Relaxed point defects in Ir2S3O12 (R-3)

Each is one defect in a periodic cell, named by the atoms that it adds and removes. Nearby atoms may have rearranged, and its site needn't be the most stable one. Unless it was free, the lattice is the bulk crystal's, which may come from another functional.

One Ir vacancy (Ir11O72S18, charge -3), loosely relaxed in r2SCAN:
101
Lattice="0 4.7167 -7.4023 0 9.4334 7.4023 12.2543 7.075 0" pbc="T T T"
Ir 8.195 9.446 -6.899
O 6.608 9.853 -5.673
O 9.282 10.625 -5.649
S 1.606 7.125 -5.496
S 5.3 9.173 -5.535
S 9.383 12.102 -5.547
O 1.497 5.655 -5.192
O 10.729 12.472 -5.144
O 8.333 12.507 -4.572
O 2.598 7.764 -4.539
O 5.497 8.11 -4.524
Ir 0.078 4.702 -4.007
Ir 4.114 7.067 -3.417
Ir 8.155 14.184 -3.433
O 1.712 4.061 -3.019
O 10.953 10.672 -2.993
O 2.694 10.863 -2.859
O 5.66 11.125 -2.908
O 12.088 13.46 -2.913
O 3.922 8.809 -2.316
O 9.688 13.444 -2.329
O 2.782 6.15 -2.209
O 12.085 8.632 -2.188
O 6.796 13.181 -2.204
O 7.951 15.817 -2.176
O 5.65 6.434 -2.141
S 2.864 9.741 -1.904
S 6.498 11.781 -1.876
S 11.067 13.783 -1.853
S 2.366 4.756 -1.846
S 7.031 6.839 -1.849
O 1.577 9.036 -1.814
O 9.746 9.071 -1.791
S 11.116 9.718 -1.84
O 7.75 11.012 -1.782
O 11.147 15.291 -1.797
O 11.766 17.954 -1.784
O 3.637 3.953 -1.706
O 7.125 8.306 -1.748
O 1.576 4.823 -0.685
O 3.216 10.237 -0.567
O 11.508 10.305 -0.622
O 5.849 11.765 -0.563
O 11.288 13.159 -0.609
O 3.228 13.306 -0.585
O 7.266 17.391 -0.559
O 7.379 6.287 -0.535
Ir 0.013 9.305 -0.523
Ir 8.266 9.506 -0.496
O 9.972 18.851 -0.516
O 2.196 2.484 0.532
O 0.955 7.789 0.493
O 9.129 7.956 0.53
O 9.13 11.059 0.535
Ir 4.082 11.771 0.477
O 10.497 16.405 0.528
O 4.937 3.906 0.563
O 6.512 9.501 0.637
O 0.897 10.823 0.591
O 4.8 15.019 0.665
O 4.508 10.234 1.725
O 2.538 12.133 1.731
O 8.63 17.295 1.724
O 5.179 12.929 1.751
S 9.853 16.467 1.838
O 1.353 5.857 1.884
S 1.263 7.262 1.855
S 5.771 9.483 1.884
S 1.226 11.462 1.857
S 9.409 11.602 1.894
O 10.587 12.371 1.943
S 5.233 14.397 1.901
O 0.378 3.093 1.974
O 0.205 12.474 2.136
O 6.636 14.807 2.14
O 4.278 5.44 2.236
O 2.58 7.933 2.227
O 5.441 8.073 2.178
O 8.165 12.416 2.234
O 9.486 15.1 2.218
O 0.189 7.734 2.804
O 10.699 17.151 2.847
O 9.518 10.448 2.863
O 6.49 10.145 2.99
O 1.393 10.482 2.96
O 4.353 14.715 3.046
Ir 4.068 7.139 3.397
Ir 8.112 14.1 3.401
Ir 0.002 9.395 3.959
O 3.878 8.858 4.479
O 6.716 13.106 4.5
O 7.982 15.846 4.5
O 9.614 13.388 4.595
O 10.876 15.424 5.111
O 1.526 8.727 5.187
S 2.879 9.189 5.532
S 10.548 14.057 5.531
S 6.902 12.076 5.558
O 2.897 10.653 5.677
O 5.602 11.408 5.718
Ir 3.976 11.846 6.948

One interstitial Ir atom (Ir13O72S18, charge +3), loosely relaxed in r2SCAN:
103
Lattice="0 4.7167 -7.4023 0 9.4334 7.4023 12.2543 7.075 0" pbc="T T T"
Ir 8.114 9.404 -6.928
O 6.537 9.82 -5.717
O 9.233 10.556 -5.684
S 5.242 9.134 -5.581
S 9.312 12.031 -5.561
S 1.711 7.054 -5.539
O 10.709 12.443 -5.317
O 1.375 5.682 -5.124
O 4.269 5.48 -4.512
O 2.534 7.781 -4.539
O 5.445 8.094 -4.532
O 8.421 12.395 -4.421
Ir 12.169 11.815 -4.028
Ir 4.095 7.128 -3.394
Ir 8.261 14.123 -3.377
O 10.782 10.766 -2.951
O 12.008 13.542 -2.983
O 1.455 4.063 -2.906
O 2.73 10.769 -2.875
O 5.641 11.082 -2.869
O 5.638 6.383 -2.269
O 6.8 13.181 -2.282
O 2.801 6.022 -2.188
O 12.014 8.749 -2.229
O 3.98 8.76 -2.173
O 7.95 15.791 -2.188
O 9.719 13.495 -2.087
O 3.586 3.674 -2.023
S 2.356 4.668 -1.922
S 7.008 6.816 -1.909
S 10.978 9.747 -1.881
S 6.464 11.808 -1.869
O 7.027 8.286 -1.773
S 2.933 9.729 -1.826
S 11.117 13.907 -1.844
O 1.638 9.043 -1.69
O 9.68 9.055 -1.722
O 7.704 11.034 -1.706
O 11.196 15.382 -1.722
O 11.839 18.084 -1.723
O 1.879 4.571 -0.558
O 7.307 6.211 -0.616
O 11.364 10.332 -0.605
O 5.791 11.949 -0.562
O 11.544 13.32 -0.585
O 3.192 13.376 -0.558
O 7.105 17.343 -0.619
O 9.852 18.768 -0.597
Ir 0.061 9.46 -0.479
Ir 8.114 9.456 -0.502
O 3.319 10.307 -0.534
O 4.856 3.839 0.529
Ir 0.061 4.69 0.498
O 2.385 2.194 0.558
O 0.869 7.935 0.611
O 8.885 7.902 0.583
O 6.296 9.575 0.555
O 9.066 10.889 0.6
O 1.069 10.955 0.614
Ir 4.095 11.846 0.558
O 4.984 14.92 0.551
O 10.578 16.606 0.594
O 0.471 3.11 1.699
O 10.75 12.165 1.719
O 8.591 17.288 1.72
O 1.147 5.861 1.768
S 1.167 7.331 1.904
S 5.818 9.478 1.918
S 9.451 11.474 1.877
S 5.278 14.488 1.914
S 9.86 16.547 1.857
O 4.589 10.473 2.019
S 1.212 11.464 1.961
O 5.063 12.939 1.996
O 2.669 12.074 2.056
O 9.585 15.124 2.142
O 4.195 5.385 2.168
O 5.373 8.125 2.184
O 0.225 12.504 2.186
O 8.417 12.472 2.225
O 6.663 14.805 2.196
O 2.537 7.764 2.265
O 0.167 7.683 2.95
O 6.72 10.083 2.904
O 9.647 10.455 2.947
O 1.31 10.42 2.985
O 10.611 17.199 2.97
Ir 4.079 7.017 3.389
Ir 8.259 14.177 3.362
Ir 4.087 11.79 3.699
Ir 12.171 16.478 4.036
O 6.865 13.159 4.412
O 9.817 13.456 4.43
O 8.007 15.898 4.447
O 3.907 8.667 4.505
O 1.512 8.775 5.201
O 5.506 11.506 5.342
O 10.845 15.531 5.256
O 3.112 10.641 5.402
S 6.963 12.116 5.437
S 2.898 9.091 5.483
S 10.569 14.109 5.542
Ir 4.081 11.733 6.84

One interstitial Ir atom (Ir13O72S18, charge +2, atomic moments summing to 1 μB), loosely relaxed in r2SCAN:
103
Lattice="0 4.7167 -7.4023 0 9.4334 7.4023 12.2543 7.075 0" pbc="T T T"
Ir 8.103 9.402 -6.939
O 6.538 9.848 -5.723
O 9.23 10.547 -5.688
S 5.23 9.175 -5.605
S 9.309 12.021 -5.562
S 1.687 7.071 -5.526
O 10.713 12.437 -5.365
O 1.352 5.691 -5.135
O 4.278 5.48 -4.641
O 5.425 8.116 -4.575
O 2.495 7.787 -4.506
O 8.459 12.38 -4.393
Ir 12.154 11.814 -4.041
Ir 4.096 7.103 -3.45
Ir 8.276 14.123 -3.365
O 10.774 10.739 -2.969
O 11.97 13.558 -3.015
O 1.393 4.058 -2.882
O 5.68 11.076 -2.901
O 2.75 10.747 -2.833
O 2.788 6.002 -2.251
O 5.653 6.367 -2.332
O 6.823 13.172 -2.271
O 3.974 8.708 -2.171
O 12.019 8.742 -2.204
O 7.931 15.8 -2.19
O 3.527 3.659 -2.033
O 9.717 13.5 -2.042
S 2.338 4.66 -1.935
S 7.006 6.808 -1.934
S 10.982 9.743 -1.881
S 6.488 11.791 -1.881
O 7.019 8.279 -1.785
S 2.944 9.689 -1.803
S 11.121 13.916 -1.845
O 1.637 9.016 -1.684
O 9.689 9.045 -1.707
O 7.734 11.021 -1.723
O 11.199 15.39 -1.719
O 11.837 18.074 -1.725
O 1.879 4.614 -0.559
O 7.278 6.197 -0.637
O 11.36 10.36 -0.617
O 5.806 11.885 -0.587
O 11.597 13.336 -0.602
O 7.083 17.352 -0.627
O 9.839 18.748 -0.613
Ir 8.107 9.443 -0.504
Ir 0.072 9.461 -0.468
O 3.332 10.237 -0.497
O 3.102 13.286 -0.457
O 4.842 3.91 0.492
Ir 0.068 4.703 0.5
Ir 4.114 11.829 0.545
O 5.074 15.011 0.453
O 2.369 2.26 0.582
O 0.896 7.949 0.633
O 8.833 7.884 0.597
O 6.296 9.532 0.555
O 1.092 10.943 0.623
O 9.069 10.862 0.613
O 10.591 16.623 0.608
O 0.441 3.125 1.718
O 10.741 12.176 1.703
O 8.593 17.298 1.72
O 1.156 5.868 1.78
O 5.242 13.018 1.763
S 5.339 14.515 1.807
S 1.17 7.339 1.929
S 5.837 9.487 1.931
S 9.447 11.479 1.877
S 9.866 16.564 1.868
O 4.648 10.488 2.028
S 1.245 11.463 1.968
O 2.69 12.078 2.044
O 9.594 15.14 2.15
O 4.201 5.439 2.167
O 5.387 8.145 2.247
O 0.244 12.496 2.186
O 8.41 12.48 2.2
O 6.688 14.907 2.187
O 2.523 7.78 2.327
O 6.782 10.089 2.878
O 0.144 7.678 2.951
O 1.326 10.425 3.002
O 9.655 10.482 2.965
O 10.612 17.219 2.981
Ir 4.078 7.044 3.445
Ir 8.256 14.182 3.352
Ir 4.088 11.79 3.699
Ir 12.173 16.473 4.046
O 6.85 13.155 4.398
O 9.818 13.435 4.417
O 8.032 15.901 4.447
O 3.897 8.667 4.637
O 1.487 8.673 5.211
O 10.835 15.515 5.249
O 5.485 11.501 5.355
S 6.93 12.116 5.43
S 10.563 14.091 5.53
S 2.836 9.066 5.592
O 2.934 10.561 5.635
Ir 4.06 11.752 6.853

One interstitial S atom (Ir12O72S19, charge +1, atomic moments summing to 0.6 μB), loosely relaxed in r2SCAN:
103
Lattice="0 4.7167 -7.4023 0 9.4334 7.4023 12.2543 7.075 0" pbc="T T T"
Ir 8.159 9.42 -6.888
O 9.328 10.579 -5.681
S 5.299 9.124 -5.556
O 6.625 9.779 -5.611
S 9.366 12.046 -5.561
S 1.649 7.137 -5.54
O 10.737 12.485 -5.251
O 1.33 5.74 -5.209
O 5.43 8.024 -4.567
O 4.166 5.312 -4.504
O 2.483 7.789 -4.497
O 8.391 12.382 -4.485
Ir 12.252 11.818 -4.005
Ir 4.048 7.055 -3.438
Ir 8.176 14.081 -3.413
O 5.683 11.087 -2.975
O 10.905 10.741 -2.927
O 2.715 10.805 -2.884
O 12.059 13.517 -2.894
O 1.513 4.056 -2.847
O 5.624 6.354 -2.306
O 3.918 8.743 -2.268
O 2.707 6.107 -2.194
O 6.822 13.129 -2.181
O 9.712 13.48 -2.172
O 7.966 15.796 -2.235
O 12.172 8.788 -2.058
S 6.993 6.734 -1.941
O 7.121 8.204 -1.869
S 2.877 9.713 -1.893
S 6.494 11.713 -1.902
S 11.087 13.923 -1.858
S 2.361 4.727 -1.826
O 1.557 9.044 -1.818
O 9.785 9.022 -1.756
S 11.068 9.747 -1.832
O 7.739 10.923 -1.822
O 11.137 15.402 -1.764
O 11.824 18.126 -1.758
O 3.585 3.905 -1.731
O 9.833 18.942 -0.689
O 7.26 6.16 -0.626
Ir 8.166 9.374 -0.563
O 3.213 10.222 -0.564
O 5.84 11.675 -0.599
O 3.277 13.285 -0.569
O 1.723 4.786 -0.507
Ir 0.042 9.487 -0.533
O 11.307 10.377 -0.538
O 11.408 13.392 -0.531
O 7.35 17.191 -0.405
S 8.593 14.456 0.339
O 2.292 2.421 0.548
O 4.981 3.898 0.508
O 8.99 7.877 0.544
O 0.948 7.954 0.485
O 6.406 9.356 0.492
Ir 4.102 11.743 0.487
Ir 12.215 11.848 0.54
O 0.969 10.9 0.63
O 8.982 10.868 0.566
O 4.957 15.007 0.597
O 10.634 16.815 0.576
O 4.547 10.195 1.741
O 2.584 12.227 1.749
O 5.176 12.909 1.749
O 0.407 3.216 1.777
O 1.012 5.968 1.824
S 1.162 7.436 1.842
S 5.775 9.377 1.811
O 10.584 12.161 1.762
O 9.075 14.577 1.766
S 9.338 11.381 1.882
S 1.277 11.563 1.89
S 5.186 14.374 1.892
O 8.756 17.48 1.867
S 10.072 16.771 1.976
O 5.434 7.984 2.141
O 0.223 12.566 2.135
O 4.263 5.386 2.205
O 2.514 7.809 2.262
O 8.211 12.244 2.319
O 6.544 14.764 2.33
O 0.119 7.968 2.769
O 6.621 10.014 2.853
O 9.585 10.314 2.881
O 1.464 10.621 3.03
O 10.911 17.553 2.977
Ir 4.087 7.069 3.391
Ir 8.105 13.982 3.398
Ir 0.074 9.556 4.036
O 9.796 13.421 4.402
O 8.003 15.732 4.435
O 3.921 8.782 4.481
O 6.838 13.222 4.765
O 10.879 15.539 5.051
O 1.564 8.716 5.194
S 2.937 9.144 5.535
S 10.564 14.161 5.456
S 6.96 12.035 5.647
O 2.971 10.614 5.657
O 5.638 11.392 5.689
Ir 4.059 11.799 6.916

O in place of one Ir atom (Ir11O73S18, charge -1), loosely relaxed in r2SCAN:
102
Lattice="0 4.7167 -7.4023 0 9.4334 7.4023 12.2543 7.075 0" pbc="T T T"
Ir 8.183 9.422 -6.9
O 9.304 10.678 -5.771
S 1.744 7.124 -5.654
S 5.336 9.171 -5.557
O 6.654 9.839 -5.615
S 9.206 12.161 -5.62
O 1.506 5.768 -5.346
O 4.25 5.381 -4.579
O 2.564 7.859 -4.603
O 5.461 8.088 -4.551
O 8.627 12.328 -4.235
O 11.244 11.198 -3.6
Ir 4.05 7.068 -3.501
Ir 8.259 14.12 -3.369
O 10.342 10.325 -3.078
O 5.713 11.084 -2.898
O 2.752 10.803 -2.843
O 11.88 13.407 -2.848
O 1.494 3.931 -2.692
O 2.657 6.087 -2.401
O 5.605 6.332 -2.373
O 3.933 8.719 -2.295
O 6.849 13.16 -2.246
O 12.054 8.737 -2.095
O 9.601 13.57 -1.95
S 2.346 4.715 -1.884
S 6.944 6.747 -1.941
S 2.938 9.705 -1.857
S 6.528 11.777 -1.857
S 11.054 13.922 -1.804
O 3.691 4.058 -1.674
O 6.953 8.212 -1.735
O 1.62 9.04 -1.745
S 10.929 9.592 -1.746
O 7.762 10.982 -1.717
O 11.131 15.422 -1.727
O 11.869 18.052 -1.738
O 9.76 8.819 -1.344
O 11.289 10.636 -0.842
O 7.202 6.037 -0.704
O 3.401 10.193 -0.564
O 5.831 11.869 -0.581
O 9.878 18.713 -0.622
O 1.801 5.019 -0.514
Ir 0.075 9.422 -0.494
O 3.262 13.32 -0.521
O 7.343 17.274 -0.519
Ir 7.989 9.379 -0.424
O 11.397 13.46 -0.436
O 2.385 2.635 0.417
O 6.168 9.514 0.425
O 5.037 3.928 0.516
Ir 0.038 4.809 0.472
O 1.188 10.744 0.519
O 5.023 15.03 0.519
O 0.947 7.922 0.593
Ir 4.098 11.786 0.563
O 8.998 10.793 0.68
O 10.68 16.655 0.713
O 8.1 7.841 0.847
O 10.419 8.133 1.542
O 0.489 3.213 1.635
O 10.68 12.145 1.715
O 1.094 5.882 1.837
S 5.76 9.46 1.845
O 2.541 12.128 1.82
O 5.23 12.973 1.756
S 5.288 14.446 1.832
O 8.683 17.381 1.813
S 1.21 7.357 1.91
O 4.549 10.307 1.922
S 1.231 11.408 1.859
S 9.402 11.451 1.919
S 9.905 16.562 1.935
O 0.109 12.252 2.063
O 9.536 15.143 2.12
O 4.294 5.433 2.195
O 5.452 8.068 2.201
O 8.361 12.453 2.24
O 6.648 14.851 2.225
O 2.577 7.747 2.275
O 6.799 10.039 2.717
O 0.201 7.771 2.925
O 1.416 10.363 2.933
O 9.645 10.489 3.022
O 10.617 17.128 3.108
Ir 4.13 7.072 3.44
Ir 8.225 14.172 3.384
Ir 0.027 9.427 4.074
O 9.875 13.51 4.39
O 7.993 15.907 4.435
O 3.966 8.77 4.546
O 6.869 13.228 4.574
O 8.032 11.153 5.109
O 1.6 8.745 5.212
O 10.938 15.527 5.313
S 7.001 12.099 5.533
S 10.614 14.106 5.534
S 2.963 9.171 5.57
O 3.021 10.643 5.646
O 5.684 11.44 5.584
Ir 4.127 11.868 6.855

O in place of one Ir atom (Ir11O73S18, charge -3), loosely relaxed in r2SCAN:
102
Lattice="0 4.7167 -7.4023 0 9.4334 7.4023 12.2543 7.075 0" pbc="T T T"
Ir 8.189 9.426 -6.897
O 9.326 10.653 -5.752
S 1.741 7.115 -5.657
S 5.34 9.183 -5.579
O 6.65 9.872 -5.635
S 9.213 12.137 -5.578
O 1.542 5.753 -5.341
O 2.551 7.864 -4.611
O 5.481 8.098 -4.586
O 8.569 12.302 -4.23
Ir 4.058 7.068 -3.525
Ir 8.272 14.111 -3.382
O 11.062 11.41 -3.275
O 10.23 10.224 -2.959
O 2.731 10.801 -2.859
O 5.708 11.081 -2.907
O 11.951 13.757 -2.949
O 1.538 3.988 -2.805
O 5.625 6.314 -2.397
O 2.714 6.117 -2.339
O 3.929 8.725 -2.331
O 6.866 13.143 -2.249
O 12.047 8.727 -2.057
S 6.957 6.731 -1.961
O 9.642 13.574 -2.002
S 2.362 4.719 -1.924
S 2.933 9.699 -1.875
S 6.534 11.762 -1.864
S 11.084 14 -1.859
O 6.963 8.194 -1.752
S 10.863 9.569 -1.756
O 3.709 4.036 -1.718
O 1.619 9.039 -1.744
O 7.752 10.954 -1.723
O 11.885 18.076 -1.723
O 10.98 15.489 -1.565
O 9.771 8.68 -1.268
O 7.216 6.027 -0.72
O 11.212 10.524 -0.731
O 1.801 4.948 -0.558
O 3.438 10.194 -0.602
O 5.824 11.868 -0.594
O 9.861 18.674 -0.648
Ir 0.083 9.446 -0.469
O 3.259 13.323 -0.523
O 11.476 13.429 -0.547
O 7.342 17.278 -0.53
Ir 8.009 9.334 -0.433
O 2.38 2.622 0.41
Ir 0.029 4.76 0.428
O 6.167 9.511 0.422
O 5.039 3.955 0.49
O 1.284 10.714 0.546
O 5.035 15.02 0.519
O 0.932 7.93 0.598
Ir 4.091 11.785 0.564
O 8.937 10.77 0.703
O 10.738 16.741 0.797
O 8.12 7.809 0.853
O 0.474 3.172 1.626
O 10.415 8.13 1.608
O 10.655 12.147 1.656
O 1.097 5.882 1.803
S 5.747 9.456 1.832
O 5.248 12.957 1.751
S 5.301 14.433 1.829
O 8.667 17.373 1.813
S 1.199 7.348 1.906
O 4.526 10.296 1.909
S 1.245 11.411 1.865
S 9.394 11.448 1.905
O 2.564 12.139 1.851
O 0.12 12.243 2.046
S 9.907 16.583 1.965
O 9.549 15.149 2.092
O 4.292 5.437 2.181
O 5.43 8.06 2.179
O 8.351 12.458 2.225
O 6.667 14.836 2.213
O 2.573 7.75 2.263
O 6.759 10.03 2.728
O 4.274 14.795 2.825
O 0.209 7.766 2.933
O 1.415 10.381 2.964
O 9.651 10.514 3.025
O 10.552 17.122 3.181
Ir 4.118 7.07 3.432
Ir 8.251 14.166 3.369
Ir 0.007 9.452 4.093
O 9.915 13.516 4.362
O 8.019 15.898 4.426
O 3.962 8.764 4.546
O 6.89 13.225 4.56
O 8.048 11.155 5.106
O 1.599 8.754 5.207
O 10.923 15.534 5.336
S 7.015 12.095 5.522
S 10.624 14.109 5.53
S 2.959 9.175 5.567
O 3.028 10.642 5.637
O 5.697 11.44 5.566
Ir 4.131 11.87 6.845

O in place of one Ir atom (Ir11O73S18, charge -2, atomic moments summing to 0.8 μB), loosely relaxed in r2SCAN:
102
Lattice="0 4.7167 -7.4023 0 9.4334 7.4023 12.2543 7.075 0" pbc="T T T"
Ir 8.166 9.411 -6.908
O 9.309 10.659 -5.784
S 1.717 7.104 -5.666
O 6.629 9.851 -5.652
S 5.312 9.173 -5.591
S 9.213 12.142 -5.638
O 1.479 5.754 -5.325
O 2.546 7.849 -4.638
O 5.453 8.089 -4.595
O 8.643 12.319 -4.253
Ir 4.037 7.06 -3.527
O 11.037 11.384 -3.386
Ir 8.298 14.113 -3.391
O 10.442 10.211 -3.127
O 5.738 11.076 -2.922
O 12.002 13.738 -2.897
O 2.743 10.8 -2.846
O 1.391 4.001 -2.687
O 2.678 6.08 -2.378
O 5.613 6.33 -2.39
O 3.913 8.714 -2.315
O 6.882 13.146 -2.255
O 8.036 15.86 -2.295
S 6.946 6.739 -1.955
O 12.075 8.673 -2.005
O 9.688 13.538 -2.039
S 2.326 4.715 -1.895
S 2.924 9.694 -1.862
S 6.541 11.769 -1.872
O 3.654 3.996 -1.763
S 11.11 14.026 -1.835
O 6.952 8.205 -1.748
O 1.601 9.047 -1.743
S 10.953 9.549 -1.705
O 7.774 10.968 -1.721
O 11.878 18.07 -1.724
O 10.969 15.502 -1.57
O 9.767 8.784 -1.337
O 11.272 10.636 -0.844
O 7.203 6.028 -0.716
O 9.841 18.657 -0.655
O 3.414 10.182 -0.578
O 5.825 11.867 -0.609
O 1.836 4.989 -0.504
Ir 0.075 9.461 -0.462
O 3.254 13.317 -0.504
O 11.468 13.475 -0.507
O 7.323 17.253 -0.512
Ir 7.991 9.356 -0.43
O 2.343 2.584 0.391
O 6.174 9.52 0.429
O 4.996 3.951 0.478
Ir 0.055 4.803 0.458
O 1.237 10.782 0.545
O 5.036 15.035 0.514
O 0.938 7.955 0.624
Ir 4.092 11.776 0.568
O 8.987 10.781 0.673
O 8.098 7.832 0.849
O 10.737 16.756 0.811
O 10.429 8.11 1.524
O 0.456 3.183 1.623
O 10.66 12.174 1.662
O 5.253 12.964 1.739
O 1.097 5.887 1.824
S 5.296 14.44 1.822
O 8.675 17.397 1.839
S 1.204 7.359 1.923
S 5.762 9.453 1.85
O 4.544 10.291 1.913
S 1.255 11.409 1.896
S 9.403 11.464 1.896
O 2.58 12.119 1.879
S 9.901 16.583 1.973
O 9.532 15.153 2.086
O 4.279 5.439 2.179
O 5.452 8.058 2.199
O 0.153 12.252 2.173
O 8.348 12.455 2.219
O 6.655 14.848 2.224
O 2.57 7.748 2.297
O 6.784 10.032 2.734
O 4.258 14.798 2.811
O 0.193 7.749 2.949
O 1.423 10.323 2.94
O 9.662 10.517 3.008
O 10.56 17.096 3.2
Ir 4.131 7.059 3.441
Ir 8.239 14.171 3.371
Ir 0.024 9.406 4.1
O 9.915 13.524 4.349
O 8.007 15.905 4.431
O 3.986 8.739 4.574
O 6.897 13.229 4.579
O 1.613 8.704 5.203
O 10.926 15.527 5.352
S 7.003 12.087 5.527
S 10.613 14.096 5.531
S 2.965 9.151 5.575
O 3.009 10.62 5.632
O 5.683 11.439 5.559
Ir 4.103 11.855 6.833

O in place of one S atom (Ir12O73S17, charge +2), loosely relaxed in r2SCAN:
102
Lattice="0 4.7167 -7.4023 0 9.4334 7.4023 12.2543 7.075 0" pbc="T T T"
Ir 8.172 9.426 -6.922
O 2.408 6.822 -6.726
O 6.607 9.816 -5.668
O 9.248 10.596 -5.653
S 5.282 9.182 -5.579
S 1.704 7.009 -5.466
S 9.311 12.064 -5.537
O 10.693 12.448 -5.188
O 1.38 5.652 -5.013
O 5.384 8.09 -4.572
O 4.262 5.509 -4.504
O 2.523 7.774 -4.467
O 8.347 12.45 -4.473
Ir 12.226 11.652 -3.996
Ir 8.173 14.158 -3.399
Ir 4.065 7.123 -3.337
O 1.196 3.687 -3.045
O 10.824 10.61 -3.024
O 2.707 10.864 -2.896
O 5.618 11.171 -2.866
O 12.089 13.306 -2.889
O 5.649 6.399 -2.286
O 4.018 8.88 -2.299
O 6.814 13.21 -2.186
O 9.723 13.425 -2.207
O 7.941 15.829 -2.211
O 2.916 6.547 -2.117
O 12.057 8.654 -2.137
S 7.013 6.819 -1.883
S 11.018 9.666 -1.868
S 2.914 9.799 -1.886
S 11.1 13.789 -1.861
O 7.051 8.285 -1.766
O 1.65 9.054 -1.784
O 7.701 11 -1.757
S 6.475 11.821 -1.839
O 11.252 15.254 -1.835
O 11.821 18.001 -1.782
O 3.471 3.819 -1.742
O 9.709 9.014 -1.719
O 2.258 4.543 -1.525
O 7.276 6.22 -0.578
O 3.277 10.32 -0.574
O 11.371 10.345 -0.632
O 3.273 13.373 -0.566
O 7.242 17.368 -0.558
O 9.931 18.831 -0.575
Ir 0.042 9.369 -0.548
Ir 8.14 9.458 -0.5
O 5.847 11.854 -0.516
O 11.423 13.24 -0.547
O 1.884 4.426 -0.201
O 4.92 3.93 0.511
Ir 0.077 4.67 0.524
O 0.893 7.831 0.498
O 6.393 9.507 0.547
O 9.05 10.948 0.549
Ir 4.089 11.847 0.523
O 10.541 16.453 0.505
O 8.975 7.93 0.571
O 0.93 10.838 0.552
O 5.009 15.118 0.573
O 2.475 12.211 1.729
O 10.711 12.159 1.741
O 8.662 17.313 1.713
O 0.472 3.086 1.76
O 1.117 5.856 1.818
S 1.196 7.336 1.842
O 4.541 10.322 1.803
S 1.194 11.491 1.824
O 5.135 13.048 1.798
S 9.895 16.506 1.82
S 5.772 9.507 1.873
S 9.397 11.501 1.86
S 5.281 14.512 1.87
O 0.091 12.472 2.048
O 4.269 5.453 2.214
O 2.557 7.78 2.178
O 5.446 8.109 2.203
O 8.358 12.488 2.209
O 9.56 15.124 2.193
O 6.644 14.883 2.255
O 0.188 7.779 2.84
O 10.734 17.188 2.846
O 6.631 10.15 2.904
O 9.553 10.44 2.892
O 1.345 10.53 2.95
Ir 4.086 7.136 3.395
Ir 8.202 14.16 3.401
Ir 0.006 9.428 3.995
O 3.881 8.838 4.47
O 6.809 13.188 4.494
O 9.745 13.422 4.483
O 8.02 15.863 4.502
O 1.531 8.753 5.22
O 10.913 15.475 5.157
S 2.902 9.197 5.531
S 6.921 12.119 5.52
S 10.585 14.086 5.518
O 2.934 10.672 5.627
O 5.574 11.505 5.582
Ir 4.022 11.86 6.863

O in place of one S atom (Ir12O73S17, charge -2, atomic moments summing to 1.8 μB), loosely relaxed in r2SCAN:
102
Lattice="0 4.7167 -7.4023 0 9.4334 7.4023 12.2543 7.075 0" pbc="T T T"
Ir 8.19 9.449 -6.952
O 2.354 6.711 -6.742
O 6.596 9.914 -5.774
O 9.302 10.653 -5.753
S 5.301 9.198 -5.662
S 9.347 12.133 -5.639
S 1.694 6.982 -5.456
O 10.735 12.579 -5.537
O 1.347 5.718 -4.845
O 5.489 8.057 -4.758
O 2.594 7.821 -4.581
O 4.289 5.423 -4.457
O 8.54 12.435 -4.416
Ir 11.936 11.597 -4.02
Ir 4.103 7.164 -3.415
Ir 8.212 14.167 -3.398
O 10.5 10.557 -3.153
O 11.777 13.332 -2.988
O 2.724 10.902 -2.859
O 5.681 11.158 -2.888
O 0.384 3.405 -2.552
O 5.713 6.465 -2.351
O 4.022 8.914 -2.337
O 2.945 6.524 -2.16
O 6.776 13.254 -2.236
O 7.931 15.852 -2.231
S 7.071 6.863 -1.956
S 11.243 9.791 -1.953
O 9.575 13.559 -1.963
O 11.946 8.405 -1.884
S 2.938 9.798 -1.886
S 6.505 11.854 -1.864
O 3.429 3.791 -1.764
O 7.136 8.326 -1.844
O 1.657 9.074 -1.798
O 7.774 11.115 -1.788
S 11.029 13.825 -1.828
O 11.242 15.296 -1.802
O 11.859 17.992 -1.768
O 9.821 9.048 -1.636
O 2.2 4.45 -1.534
O 7.322 6.217 -0.674
Ir 8.208 9.529 -0.583
O 3.302 10.294 -0.561
O 11.285 10.415 -0.552
O 5.853 11.874 -0.552
O 11.477 13.27 -0.561
O 9.954 18.73 -0.571
Ir 0.089 9.36 -0.521
O 3.25 13.34 -0.533
O 7.25 17.345 -0.537
O 1.978 4.548 -0.164
O 4.887 4.021 0.411
Ir 0.119 4.659 0.503
O 1 7.825 0.473
O 6.348 9.471 0.463
O 8.714 7.948 0.569
O 1.029 10.79 0.599
O 8.984 10.989 0.592
Ir 4.098 11.825 0.555
O 5.006 15.06 0.608
O 10.607 16.472 0.578
O 10.693 12.193 1.73
O 8.68 17.336 1.709
O 0.485 3.097 1.758
O 1.193 5.879 1.849
S 1.244 7.342 1.843
S 5.803 9.478 1.81
O 4.563 10.296 1.827
O 2.501 12.184 1.799
O 5.19 12.992 1.824
S 1.212 11.452 1.895
S 9.406 11.517 1.878
S 5.284 14.471 1.904
S 9.906 16.522 1.861
O 0.084 12.365 2.102
O 4.291 5.439 2.22
O 2.589 7.828 2.223
O 5.487 8.09 2.194
O 9.546 15.126 2.175
O 8.341 12.468 2.272
O 6.664 14.855 2.256
O 0.196 7.828 2.763
O 6.73 10.123 2.775
O 9.607 10.455 2.911
O 10.691 17.173 2.935
O 1.385 10.481 3.004
Ir 4.118 7.128 3.405
Ir 8.217 14.161 3.412
Ir 0.004 9.421 4.057
O 8.083 15.914 4.43
O 3.908 8.81 4.519
O 6.814 13.223 4.535
O 9.786 13.398 4.473
O 1.549 8.69 5.216
O 10.9 15.444 5.195
S 6.909 12.127 5.53
S 10.609 14.051 5.524
S 2.899 9.166 5.557
O 2.914 10.63 5.641
O 5.571 11.516 5.584
Ir 3.992 11.838 6.88
